Relaxed structures: P-6m2 WC(10-10) on Pm-3m Ti3InN(100)

2 cells of WC(10-10) on 1 of Ti3InN(100), with [1-21-3] along [010]; the film is strained by +4.3% and +1.7% in the plane and −1.8% along its normal. The learned potential PET-MAD placed the film on the substrate, for up to three pairs of terminations. DFT then relaxed up to 6 Å on each side of the interface, with the rest of the substrate held and the rest of the film rigid, and the same atoms of each slab alone.

The interface (10 C, 3 In, 3 N, 9 Ti and 10 W atoms), relaxed in r2SCAN+rVV10:
35
Lattice="4.1785 0 0 0 4.1785 0 0 0 38.4" pbc="T T F"
In 4.177 4.176 7.604
Ti 2.088 2.089 7.792
Ti 2.091 0.002 9.725
Ti 4.174 2.088 9.721
N 2.086 2.091 9.845
In 0.001 0.003 11.871
Ti 2.092 2.092 11.882
Ti 2.09 0.005 14.005
Ti 0 2.094 14.005
N 2.089 2.095 13.954
Ti 2.088 2.095 16.054
In 4.177 0.006 16.192
N 2.086 2.098 17.898
Ti 2.086 0.008 18.561
Ti 4.175 2.097 18.561
C 3.147 1.036 20.169
C 1.023 3.16 20.169
W 1.038 1.051 21.001
W 3.131 3.144 21.001
C 4.174 0.009 22.674
C 2.085 2.098 22.663
W 2.085 0.009 23.488
W 4.174 2.098 23.488
C 3.13 1.052 25.155
C 1.041 3.142 25.155
W 1.039 1.055 25.973
W 3.128 3.144 25.973
C 4.169 0.008 27.622
C 2.08 2.098 27.622
W 2.082 0.012 28.46
W 4.171 2.101 28.46
C 3.125 1.056 30.162
C 1.036 3.146 30.162
W 1.037 1.057 30.826
W 3.126 3.146 30.826

The strained slab of P-6m2 WC(10-10) alone (10 C and 10 W atoms), relaxed in r2SCAN+rVV10:
20
Lattice="4.1785 0 0 0 4.1785 0 0 0 24" pbc="T T F"
C 3.122 1.061 6.808
C 1.033 3.15 6.808
W 1.033 1.061 7.366
W 3.122 3.15 7.366
C 4.166 0.015 9.066
C 2.077 2.104 9.066
W 2.078 0.016 9.867
W 4.167 2.105 9.867
C 3.123 1.059 11.531
C 1.033 3.148 11.531
W 1.031 1.062 12.349
W 3.121 3.151 12.349
C 4.162 0.015 13.998
C 2.073 2.104 13.998
W 2.075 0.018 14.836
W 4.164 2.108 14.836
C 3.118 1.063 16.538
C 1.028 3.152 16.538
W 1.03 1.064 17.202
W 3.119 3.153 17.202
